Relaxed structures: R-3m Ti8C5(0001) on Cmcm SrSn(001)

4 cells of Ti8C5(0001) on 4 of SrSn(001), with [1-100] along [100]; the film is strained by −1.4% and −4.3% in the plane and +1.5% along its normal. The learned potential PET-MAD placed the film on the substrate, for up to three pairs of terminations. DFT then relaxed up to 6 Å on each side of the interface, with the rest of the substrate held and the rest of the film rigid, and the same atoms of each slab alone.

The interface (60 C, 24 Sn, 24 Sr and 96 Ti atoms), relaxed in r2SCAN+rVV10:
204
Lattice="-10.1416 0 0 0 -12.0675 0 0 0 40.96" pbc="T T F"
Sr -10.139 -10.484 6.735
Sr -5.069 -10.484 6.735
Sn -10.14 -6.895 6.741
Sn -5.069 -6.895 6.741
Sr -7.604 -4.451 6.735
Sr -2.533 -4.451 6.735
Sn -7.605 -0.861 6.741
Sn -2.534 -0.861 6.741
Sr -7.603 -7.722 9.039
Sr -2.533 -7.722 9.039
Sr -10.139 -1.688 9.039
Sr -5.068 -1.688 9.039
Sn -7.607 -11.206 9.066
Sn -2.536 -11.206 9.066
Sn -5.071 -5.173 9.066
Sn 0 -5.173 9.066
Sr -5.071 -10.426 11.368
Sr 0 -10.426 11.368
Sn -5.071 -6.99 11.368
Sn 0 -6.99 11.368
Sr -7.606 -4.392 11.368
Sr -2.535 -4.392 11.368
Sn -7.606 -0.956 11.368
Sn -2.535 -0.956 11.368
Sn -7.602 -11.124 13.64
Sn -2.531 -11.122 13.64
Sr -7.604 -7.69 13.594
Sr -2.532 -7.691 13.595
Sn -5.064 -5.107 13.65
Sr -10.128 -1.663 13.575
Sr -5.059 -1.663 13.574
Sn -10.133 -5.106 13.65
Sn -10.14 -7.044 15.834
Sn -5.068 -7.044 15.834
Sn -7.566 -1.014 15.795
Sn -2.499 -1.012 15.794
Sr -10.127 -10.571 16.015
Sr -5.061 -10.571 16.02
Sr -7.573 -4.534 16.012
Sr -2.496 -4.535 16.012
Sr -7.571 -7.956 17.818
Sr -2.493 -7.955 17.825
Sr -10.139 -1.953 17.77
Sr -5.07 -1.953 17.773
Sn -2.607 -11.557 18.311
Sn -7.682 -11.544 18.314
Sn -9.986 -5.339 18.319
Sn -4.912 -5.349 18.308
Ti -8.634 -10.501 20.708
Ti -3.578 -10.509 20.683
Ti -6.147 -9.039 20.75
Ti -8.615 -4.518 20.686
Ti -3.557 -4.518 20.659
Ti -6.085 -3.014 20.731
Ti -1.018 -2.987 20.73
Ti -8.61 -1.489 20.692
Ti -3.528 -1.491 20.71
Ti -6.08 0 20.707
Ti -1.011 -0.029 20.706
Ti -1.081 -8.999 20.755
Ti -8.674 -7.511 20.76
Ti -3.585 -7.516 20.782
Ti -6.138 -6.055 20.755
Ti -1.069 -6.088 20.755
C -4.386 -12.056 21.838
C -9.456 -12.046 21.835
C -1.871 -10.552 21.837
C -1.86 -4.515 21.829
C -9.466 -3.013 21.843
C -4.393 -3.004 21.843
C -6.914 -1.497 21.849
C -6.953 -10.552 21.865
C -9.504 -9.033 21.875
C -4.434 -9.026 21.875
C -6.959 -7.547 21.903
C -1.906 -7.547 21.944
C -9.494 -6.002 21.884
C -4.423 -6.012 21.88
C -6.944 -4.514 21.855
C -1.859 -1.496 21.877
Ti -0.178 -10.556 23.021
Ti -0.178 -4.501 23.028
Ti -5.218 -1.494 23.026
Ti -2.719 -12.016 23.074
Ti -5.225 -10.558 23.072
Ti -2.743 -9.087 23.11
Ti -7.813 -9.009 23.111
Ti -5.257 -7.535 23.066
Ti -0.161 -7.531 23.109
Ti -7.803 -6.053 23.107
Ti -2.735 -5.974 23.102
Ti -5.22 -4.501 23.073
Ti -7.788 -2.967 23.078
Ti -2.721 -3.043 23.076
Ti -0.129 -1.494 23.07
Ti -7.787 -0.027 23.075
C -3.571 -10.563 24.385
C -8.641 -7.527 24.398
C -3.569 -4.505 24.384
C -8.63 -1.496 24.382
Ti -4.409 -12.018 25.686
Ti -6.964 -10.553 25.722
Ti -1.919 -10.555 25.704
Ti -4.415 -9.076 25.687
Ti -9.48 -9.001 25.686
Ti -6.99 -7.538 25.704
Ti -1.893 -7.536 25.722
Ti -9.486 -6.059 25.687
Ti -4.409 -5.984 25.686
Ti -6.964 -4.519 25.722
Ti -1.919 -4.521 25.704
Ti -9.48 -2.967 25.686
Ti -4.415 -3.042 25.687
Ti -6.99 -1.505 25.704
Ti -1.893 -1.502 25.722
Ti -9.486 -0.025 25.687
C -7.797 -12.059 26.899
C -2.726 -12.059 26.897
C -5.261 -10.551 26.896
C -0.191 -10.551 26.895
C -7.797 -9.042 26.897
C -2.726 -9.043 26.899
C -5.262 -7.534 26.895
C -0.19 -7.534 26.896
C -7.797 -6.026 26.899
C -2.726 -6.026 26.897
C -5.261 -4.517 26.896
C -0.191 -4.517 26.895
C -7.797 -3.009 26.897
C -2.726 -3.009 26.899
C -5.262 -1.5 26.895
C -0.19 -1.5 26.896
Ti -6.106 -12.025 28.106
Ti -8.608 -10.545 28.088
Ti -3.56 -10.549 28.072
Ti -6.114 -9.084 28.106
Ti -1.035 -9.008 28.106
Ti -8.631 -7.532 28.072
Ti -3.537 -7.528 28.088
Ti -1.043 -6.067 28.106
Ti -6.106 -5.991 28.106
Ti -8.608 -4.512 28.088
Ti -3.56 -4.516 28.072
Ti -6.114 -3.05 28.106
Ti -1.035 -2.974 28.106
Ti -8.631 -1.499 28.072
Ti -3.537 -1.495 28.088
Ti -1.043 -0.033 28.106
C -6.965 -10.553 29.402
C -1.894 -7.536 29.402
C -6.965 -4.52 29.402
C -1.894 -1.503 29.402
Ti -7.821 -12.022 30.692
Ti -5.327 -10.552 30.717
Ti -0.238 -10.551 30.701
Ti -7.823 -9.078 30.693
Ti -2.751 -9.005 30.692
Ti -5.309 -7.534 30.701
Ti -0.257 -7.535 30.717
Ti -2.752 -6.061 30.693
Ti -7.821 -5.988 30.692
Ti -5.327 -4.519 30.717
Ti -0.238 -4.517 30.701
Ti -7.823 -3.045 30.693
Ti -2.751 -2.971 30.692
Ti -5.309 -1.5 30.701
Ti -0.257 -1.502 30.717
Ti -2.752 -0.028 30.693
C -6.151 -12.051 31.913
C -8.668 -10.553 31.891
C -3.6 -10.553 31.937
C -6.151 -9.055 31.911
C -1.08 -9.034 31.913
C -8.671 -7.537 31.937
C -3.597 -7.536 31.891
C -6.151 -6.017 31.913
C -1.08 -6.038 31.911
C -8.668 -4.519 31.891
C -3.6 -4.52 31.937
C -6.151 -3.022 31.911
C -1.08 -3 31.913
C -8.671 -1.503 31.937
C -3.597 -1.502 31.891
C -1.08 -0.005 31.911
Ti -9.547 -11.996 33.092
Ti -6.991 -10.553 33.072
Ti -1.845 -10.553 33.101
Ti -9.547 -9.11 33.095
Ti -4.476 -8.979 33.092
Ti -6.916 -7.536 33.101
Ti -1.921 -7.536 33.072
Ti -4.476 -6.093 33.095
Ti -9.547 -5.962 33.092
Ti -6.991 -4.519 33.072
Ti -1.845 -4.519 33.101
Ti -9.547 -3.076 33.095
Ti -4.476 -2.946 33.092
Ti -6.916 -1.502 33.101
Ti -1.921 -1.502 33.072
Ti -4.476 -0.059 33.095
C -0.189 -10.556 34.261
C -5.259 -7.539 34.261
C -0.189 -4.522 34.261
C -5.259 -1.505 34.261

The strained slab of R-3m Ti8C5(0001) alone (60 C and 96 Ti atoms), relaxed in r2SCAN+rVV10:
156
Lattice="-10.1416 0 0 0 -12.0675 0 0 0 26.88" pbc="T T F"
Ti -6.112 -12.034 6.692
Ti -8.617 -10.543 6.695
Ti -3.564 -10.542 6.668
Ti -6.112 -9.052 6.692
Ti -1.041 -9.017 6.692
Ti -8.635 -7.526 6.668
Ti -3.546 -7.526 6.695
Ti -6.112 -6 6.692
Ti -1.041 -6.035 6.692
Ti -8.616 -4.509 6.695
Ti -3.564 -4.509 6.668
Ti -6.112 -3.018 6.692
Ti -1.041 -2.983 6.692
Ti -8.635 -1.492 6.668
Ti -3.546 -1.492 6.695
Ti -1.041 -0.001 6.692
C -4.407 -12.054 7.816
C -9.478 -12.047 7.816
C -1.861 -10.543 7.815
C -9.478 -9.037 7.816
C -4.407 -9.03 7.816
C -6.932 -7.526 7.815
C -9.478 -6.013 7.816
C -4.407 -6.021 7.816
C -1.861 -4.509 7.815
C -9.478 -3.004 7.816
C -4.407 -2.997 7.816
C -6.932 -1.492 7.815
C -6.948 -10.543 7.857
C -1.878 -7.526 7.857
C -6.948 -4.509 7.857
C -1.877 -1.492 7.857
Ti -5.218 -10.542 9.045
Ti -0.17 -10.542 9.009
Ti -5.241 -7.525 9.009
Ti -0.148 -7.525 9.045
Ti -5.218 -4.508 9.045
Ti -0.17 -4.508 9.009
Ti -5.241 -1.492 9.009
Ti -0.147 -1.492 9.045
Ti -2.724 -12.011 9.059
Ti -2.725 -9.075 9.059
Ti -7.795 -8.994 9.059
Ti -7.795 -6.058 9.059
Ti -2.724 -5.978 9.059
Ti -7.795 -2.961 9.059
Ti -2.724 -3.041 9.059
Ti -7.795 -0.024 9.059
C -3.572 -10.542 10.354
C -8.643 -7.525 10.354
C -3.572 -4.508 10.354
C -8.643 -1.491 10.354
Ti -4.418 -12.012 11.649
Ti -9.488 -8.995 11.649
Ti -4.418 -5.978 11.649
Ti -9.488 -2.961 11.649
Ti -6.972 -10.546 11.685
Ti -1.927 -10.549 11.667
Ti -4.424 -9.069 11.651
Ti -6.998 -7.532 11.667
Ti -1.901 -7.53 11.685
Ti -9.495 -6.053 11.651
Ti -6.972 -4.513 11.685
Ti -1.927 -4.515 11.667
Ti -4.424 -3.036 11.651
Ti -6.998 -1.498 11.667
Ti -1.901 -1.496 11.685
Ti -9.495 -0.019 11.651
C -7.805 -12.053 12.862
C -2.734 -12.053 12.86
C -5.269 -10.544 12.86
C -0.2 -10.545 12.859
C -7.805 -9.036 12.86
C -2.734 -9.036 12.862
C -5.27 -7.528 12.859
C -0.198 -7.528 12.86
C -7.805 -6.02 12.862
C -2.734 -6.019 12.86
C -5.269 -4.511 12.86
C -0.2 -4.511 12.859
C -7.805 -3.003 12.86
C -2.734 -3.003 12.862
C -5.27 -1.494 12.859
C -0.198 -1.494 12.86
Ti -3.569 -10.543 14.036
Ti -8.639 -7.526 14.036
Ti -3.569 -4.51 14.036
Ti -8.639 -1.493 14.036
Ti -6.114 -12.019 14.069
Ti -8.616 -10.539 14.052
Ti -6.122 -9.078 14.07
Ti -1.043 -9.002 14.069
Ti -3.545 -7.522 14.052
Ti -1.051 -6.061 14.07
Ti -6.114 -5.985 14.069
Ti -8.616 -4.505 14.052
Ti -6.122 -3.044 14.07
Ti -1.043 -2.968 14.069
Ti -3.545 -1.489 14.052
Ti -1.051 -0.027 14.07
C -6.973 -10.547 15.365
C -1.902 -7.53 15.365
C -6.973 -4.513 15.365
C -1.902 -1.497 15.365
Ti -7.83 -12.016 16.655
Ti -5.336 -10.546 16.68
Ti -0.247 -10.545 16.664
Ti -7.831 -9.072 16.656
Ti -2.759 -8.999 16.655
Ti -5.317 -7.528 16.664
Ti -0.265 -7.529 16.68
Ti -2.76 -6.055 16.656
Ti -7.83 -5.982 16.655
Ti -5.336 -4.513 16.68
Ti -0.247 -4.511 16.664
Ti -7.831 -3.038 16.656
Ti -2.759 -2.965 16.655
Ti -5.317 -1.494 16.664
Ti -0.265 -1.496 16.68
Ti -2.76 -0.022 16.656
C -1.088 -12.066 17.875
C -6.159 -12.045 17.876
C -8.677 -10.546 17.855
C -3.608 -10.547 17.9
C -6.159 -9.049 17.875
C -1.088 -9.028 17.876
C -8.679 -7.53 17.9
C -3.606 -7.53 17.855
C -6.159 -6.011 17.876
C -1.088 -6.032 17.875
C -8.677 -4.513 17.855
C -3.608 -4.514 17.9
C -6.159 -3.015 17.875
C -1.088 -2.994 17.876
C -8.679 -1.497 17.9
C -3.606 -1.496 17.855
Ti -7 -10.547 19.036
Ti -1.929 -7.53 19.036
Ti -7 -4.513 19.036
Ti -1.929 -1.496 19.036
Ti -9.555 -11.99 19.055
Ti -1.854 -10.546 19.064
Ti -9.556 -9.104 19.058
Ti -4.485 -8.973 19.055
Ti -6.924 -7.53 19.064
Ti -4.485 -6.087 19.058
Ti -9.555 -5.956 19.055
Ti -1.854 -4.513 19.064
Ti -9.556 -3.07 19.058
Ti -4.485 -2.939 19.055
Ti -6.924 -1.496 19.064
Ti -4.485 -0.053 19.058
C -0.197 -10.55 20.224
C -5.268 -7.533 20.224
C -0.197 -4.516 20.224
C -5.268 -1.499 20.224

The interface (60 C, 24 Sn, 24 Sr and 96 Ti atoms), relaxed in r2SCAN+rVV10:
204
Lattice="-10.1416 0 0 0 -12.0675 0 0 0 40.32" pbc="T T F"
Sr -10.139 -10.484 6.966
Sr -5.069 -10.484 6.966
Sn -10.14 -6.895 6.972
Sn -5.069 -6.895 6.972
Sr -7.604 -4.451 6.966
Sr -2.533 -4.451 6.966
Sn -7.605 -0.861 6.972
Sn -2.534 -0.861 6.972
Sn -7.607 -11.206 9.297
Sn -2.536 -11.206 9.297
Sr -7.603 -7.722 9.27
Sr -2.533 -7.722 9.27
Sn -5.071 -5.173 9.297
Sn 0 -5.173 9.297
Sr -10.139 -1.688 9.27
Sr -5.068 -1.688 9.27
Sr -5.071 -10.426 11.599
Sr 0 -10.426 11.599
Sn -5.071 -6.99 11.599
Sn 0 -6.99 11.599
Sr -7.606 -4.392 11.599
Sr -2.535 -4.392 11.599
Sn -7.606 -0.956 11.599
Sn -2.535 -0.956 11.599
Sr -7.58 -7.7 13.784
Sr -2.563 -7.675 13.807
Sr -10.138 -1.678 13.805
Sr -5.059 -1.679 13.796
Sn -7.582 -11.134 13.875
Sn -2.516 -11.13 13.856
Sn -5.069 -5.092 13.862
Sn -0.041 -5.108 13.912
Sn -0.016 -7.185 15.985
Sn -7.571 -1.079 15.982
Sn -2.532 -1.001 16.037
Sn -5.067 -6.997 16.055
Sr -10.113 -10.623 16.167
Sr -5.002 -10.622 16.217
Sr -7.634 -4.584 16.162
Sr -2.624 -4.561 16.477
Sr -7.487 -8.212 17.892
Sr -2.678 -8.062 18.01
Sr -10.111 -2.04 18.033
Sr -5 -1.889 18.089
Sn -7.465 -11.502 18.51
Sn -2.31 -11.556 18.629
Sn -0.13 -6.014 18.634
Sn -5.369 -5.118 18.576
C -3.492 -9.923 19.608
C -3.552 -3.953 19.555
C -8.408 -6.725 19.7
C -8.44 -0.996 19.714
Ti -9.227 -11.486 20.939
Ti -4.164 -11.434 20.948
Ti -4.178 -8.485 20.949
Ti -9.239 -8.309 20.931
Ti -6.732 -6.86 20.924
Ti -1.654 -3.908 20.884
Ti -6.695 -9.92 20.985
Ti -1.675 -9.909 20.965
Ti -4.131 -5.395 21.018
Ti -6.681 -3.851 21.016
Ti -4.153 -2.456 21.023
Ti -6.728 -0.918 20.997
Ti -1.619 -0.914 21.038
Ti -1.625 -6.926 21.054
Ti -9.193 -5.369 21.064
Ti -9.222 -2.342 21.057
C -7.551 -11.432 22.137
C -2.477 -11.434 22.141
C -10.08 -9.914 22.087
C -7.55 -8.406 22.121
C -2.467 -2.411 22.148
C -5.009 -9.942 22.155
C -2.487 -8.439 22.165
C -10.058 -6.896 22.191
C -5.011 -6.924 22.177
C -7.513 -5.389 22.187
C -2.446 -5.395 22.152
C -10.106 -3.876 22.215
C -4.995 -3.908 22.206
C -7.542 -2.374 22.217
C -10.061 -0.86 22.198
C -5.011 -0.892 22.188
Ti -8.372 -9.907 23.327
Ti -3.313 -9.94 23.338
Ti -0.797 -11.451 23.37
Ti -5.87 -11.403 23.363
Ti -5.873 -8.46 23.355
Ti -0.785 -8.395 23.38
Ti -8.354 -6.919 23.36
Ti -3.284 -6.928 23.369
Ti -5.849 -5.369 23.39
Ti -0.787 -5.437 23.393
Ti -8.355 -3.884 23.4
Ti -3.276 -3.901 23.358
Ti -5.85 -2.421 23.417
Ti -0.799 -2.344 23.4
Ti -3.288 -0.883 23.361
Ti -8.37 -0.847 23.382
C -6.717 -9.925 24.665
C -1.635 -6.917 24.677
C -6.7 -3.901 24.687
C -1.638 -0.859 24.678
Ti -2.487 -11.471 25.981
Ti -7.552 -11.396 25.979
Ti -10.107 -9.931 26.015
Ti -5.062 -9.934 25.997
Ti -7.558 -8.454 25.981
Ti -2.481 -8.38 25.979
Ti -10.132 -6.917 25.997
Ti -5.036 -6.914 26.015
Ti -7.552 -5.363 25.979
Ti -2.487 -5.437 25.981
Ti -10.107 -3.897 26.015
Ti -5.062 -3.9 25.997
Ti -7.558 -2.42 25.981
Ti -2.481 -2.346 25.979
Ti -10.132 -0.883 25.997
Ti -5.036 -0.88 26.015
C -5.869 -11.438 27.19
C -0.798 -11.438 27.192
C -8.403 -9.929 27.19
C -3.334 -9.929 27.189
C -5.869 -8.421 27.192
C -0.798 -8.421 27.19
C -8.405 -6.912 27.189
C -3.333 -6.912 27.19
C -5.869 -5.404 27.19
C -0.798 -5.404 27.192
C -8.403 -3.895 27.19
C -3.334 -3.895 27.189
C -5.869 -2.387 27.192
C -0.798 -2.387 27.19
C -8.405 -0.879 27.189
C -3.333 -0.878 27.19
Ti -4.186 -11.479 28.4
Ti -9.248 -11.403 28.399
Ti -6.703 -9.928 28.366
Ti -1.609 -9.924 28.382
Ti -9.256 -8.462 28.4
Ti -4.178 -8.386 28.399
Ti -6.68 -6.907 28.382
Ti -1.632 -6.911 28.366
Ti -9.248 -5.369 28.399
Ti -4.186 -5.445 28.4
Ti -6.703 -3.894 28.366
Ti -1.609 -3.89 28.382
Ti -9.256 -2.428 28.4
Ti -4.178 -2.352 28.399
Ti -6.68 -0.873 28.382
Ti -1.632 -0.877 28.366
C -10.11 -9.932 29.688
C -5.039 -6.915 29.688
C -10.11 -3.898 29.688
C -5.039 -0.881 29.688
Ti -5.893 -11.487 30.981
Ti -0.821 -11.389 30.98
Ti -8.484 -9.93 31.005
Ti -3.381 -9.93 31.045
Ti -0.822 -8.47 30.981
Ti -5.892 -8.372 30.98
Ti -8.452 -6.913 31.045
Ti -3.413 -6.913 31.005
Ti -5.893 -5.453 30.981
Ti -0.821 -5.356 30.98
Ti -8.484 -3.896 31.005
Ti -3.381 -3.896 31.045
Ti -0.822 -2.436 30.981
Ti -5.892 -2.339 30.98
Ti -8.452 -0.879 31.045
Ti -3.413 -0.879 31.005
C -9.288 -11.441 32.219
C -4.217 -11.439 32.22
C -6.741 -9.931 32.191
C -1.684 -9.932 32.219
C -9.288 -8.422 32.22
C -4.217 -8.424 32.219
C -6.755 -6.915 32.219
C -1.67 -6.914 32.191
C -9.288 -5.407 32.219
C -4.217 -5.405 32.22
C -6.741 -3.897 32.191
C -1.684 -3.898 32.219
C -9.288 -2.389 32.22
C -4.217 -2.39 32.219
C -6.755 -0.881 32.219
C -1.67 -0.881 32.191
Ti -2.512 -11.455 33.355
Ti -7.582 -11.426 33.355
Ti -10.127 -9.932 33.396
Ti -5.071 -9.932 33.356
Ti -7.582 -8.438 33.355
Ti -2.511 -8.409 33.355
Ti -5.056 -6.915 33.396
Ti 0 -6.915 33.356
Ti -7.582 -5.392 33.355
Ti -2.512 -5.421 33.355
Ti -10.127 -3.899 33.396
Ti -5.071 -3.898 33.356
Ti -7.582 -2.404 33.355
Ti -2.511 -2.376 33.355
Ti -5.056 -0.882 33.396
Ti 0 -0.881 33.356

The strained slab of R-3m Ti8C5(0001) alone (60 C and 96 Ti atoms), relaxed in r2SCAN+rVV10:
156
Lattice="-10.1416 0 0 0 -12.0675 0 0 0 26.88" pbc="T T F"
C -3.356 -9.928 6.676
C -8.426 -6.911 6.676
C -3.356 -3.894 6.676
C -8.427 -0.877 6.676
Ti -9.227 -11.491 7.802
Ti -4.157 -11.381 7.803
Ti -6.706 -9.927 7.806
Ti -1.694 -9.928 7.798
Ti -4.157 -8.474 7.802
Ti -9.228 -8.364 7.803
Ti -6.764 -6.911 7.798
Ti -1.635 -6.911 7.806
Ti -9.227 -5.457 7.802
Ti -4.157 -5.348 7.803
Ti -6.706 -3.894 7.806
Ti -1.694 -3.894 7.798
Ti -4.157 -2.441 7.802
Ti -9.228 -2.331 7.803
Ti -6.764 -0.877 7.798
Ti -1.635 -0.877 7.806
C -7.55 -11.43 8.997
C -2.48 -11.442 8.997
C -10.091 -9.928 8.987
C -5.022 -9.928 9.009
C -7.55 -8.425 8.997
C -2.479 -8.413 8.997
C -10.093 -6.911 9.009
C -5.02 -6.911 8.987
C -7.55 -5.396 8.997
C -2.48 -5.409 8.997
C -10.091 -3.894 8.987
C -5.022 -3.894 9.009
C -7.55 -2.392 8.997
C -2.479 -2.379 8.997
C -10.093 -0.877 9.009
C -5.02 -0.877 8.987
Ti -0.798 -11.468 10.205
Ti -5.869 -11.406 10.205
Ti -8.378 -9.928 10.191
Ti -3.313 -9.927 10.21
Ti -5.869 -8.451 10.205
Ti -0.798 -8.389 10.205
Ti -8.384 -6.911 10.21
Ti -3.307 -6.911 10.191
Ti -5.869 -5.372 10.205
Ti -0.798 -5.434 10.205
Ti -8.378 -3.894 10.191
Ti -3.313 -3.894 10.21
Ti -5.869 -2.417 10.205
Ti -0.798 -2.355 10.205
Ti -8.384 -0.877 10.21
Ti -3.307 -0.877 10.191
C -6.72 -9.928 11.507
C -1.649 -6.911 11.507
C -6.72 -3.894 11.507
C -1.649 -0.877 11.507
Ti -2.502 -11.472 12.81
Ti -7.566 -11.398 12.809
Ti -10.121 -9.932 12.845
Ti -5.076 -9.935 12.827
Ti -7.573 -8.455 12.81
Ti -2.495 -8.381 12.809
Ti -5.05 -6.915 12.845
Ti -0.005 -6.918 12.827
Ti -7.566 -5.364 12.809
Ti -2.502 -5.438 12.81
Ti -10.121 -3.898 12.845
Ti -5.076 -3.901 12.827
Ti -7.573 -2.422 12.81
Ti -2.495 -2.347 12.809
Ti -5.05 -0.882 12.845
Ti -0.005 -0.884 12.827
C -5.883 -11.439 14.02
C -0.812 -11.439 14.022
C -8.418 -9.93 14.019
C -3.348 -9.931 14.018
C -5.883 -8.422 14.022
C -0.812 -8.422 14.02
C -8.419 -6.914 14.018
C -3.347 -6.914 14.019
C -5.883 -5.405 14.02
C -0.812 -5.405 14.022
C -8.418 -3.897 14.019
C -3.348 -3.897 14.018
C -5.883 -2.389 14.022
C -0.812 -2.389 14.02
C -8.419 -0.88 14.018
C -3.347 -0.88 14.019
Ti -4.2 -11.48 15.229
Ti -9.263 -11.405 15.229
Ti -6.717 -9.929 15.195
Ti -1.623 -9.925 15.211
Ti -9.271 -8.463 15.229
Ti -4.192 -8.388 15.229
Ti -6.694 -6.908 15.211
Ti -1.647 -6.912 15.195
Ti -9.263 -5.371 15.229
Ti -4.2 -5.447 15.229
Ti -6.717 -3.895 15.195
Ti -1.623 -3.891 15.211
Ti -9.271 -2.43 15.229
Ti -4.192 -2.354 15.229
Ti -6.694 -0.875 15.211
Ti -1.647 -0.879 15.195
C -10.125 -9.933 16.517
C -5.054 -6.916 16.517
C -10.125 -3.9 16.517
C -5.054 -0.883 16.517
Ti -5.908 -11.488 17.811
Ti -0.836 -11.391 17.81
Ti -8.498 -9.932 17.835
Ti -0.837 -8.471 17.811
Ti -5.906 -8.374 17.81
Ti -3.427 -6.915 17.835
Ti -5.908 -5.454 17.811
Ti -0.836 -5.357 17.81
Ti -8.498 -3.898 17.835
Ti -0.837 -2.438 17.811
Ti -5.906 -2.34 17.81
Ti -3.427 -0.881 17.835
Ti -3.396 -9.932 17.875
Ti -8.467 -6.915 17.875
Ti -3.396 -3.898 17.875
Ti -8.467 -0.881 17.875
C -9.302 -11.443 19.049
C -4.232 -11.441 19.049
C -6.756 -9.933 19.02
C -1.699 -9.934 19.049
C -9.303 -8.424 19.049
C -4.232 -8.426 19.049
C -6.77 -6.917 19.049
C -1.685 -6.916 19.02
C -9.302 -5.409 19.049
C -4.232 -5.407 19.049
C -6.756 -3.899 19.02
C -1.699 -3.9 19.049
C -9.303 -2.39 19.049
C -4.232 -2.392 19.049
C -6.77 -0.883 19.049
C -1.685 -0.882 19.02
Ti -2.526 -11.456 20.184
Ti -7.596 -11.428 20.185
Ti -5.086 -9.933 20.186
Ti 0 -9.934 20.225
Ti -7.597 -8.439 20.184
Ti -2.526 -8.411 20.185
Ti -5.071 -6.917 20.225
Ti -0.015 -6.916 20.186
Ti -7.596 -5.394 20.185
Ti -2.526 -5.422 20.184
Ti -5.086 -3.899 20.186
Ti 0 -3.9 20.225
Ti -7.597 -2.405 20.184
Ti -2.526 -2.377 20.185
Ti -5.071 -0.883 20.225
Ti -0.015 -0.883 20.186
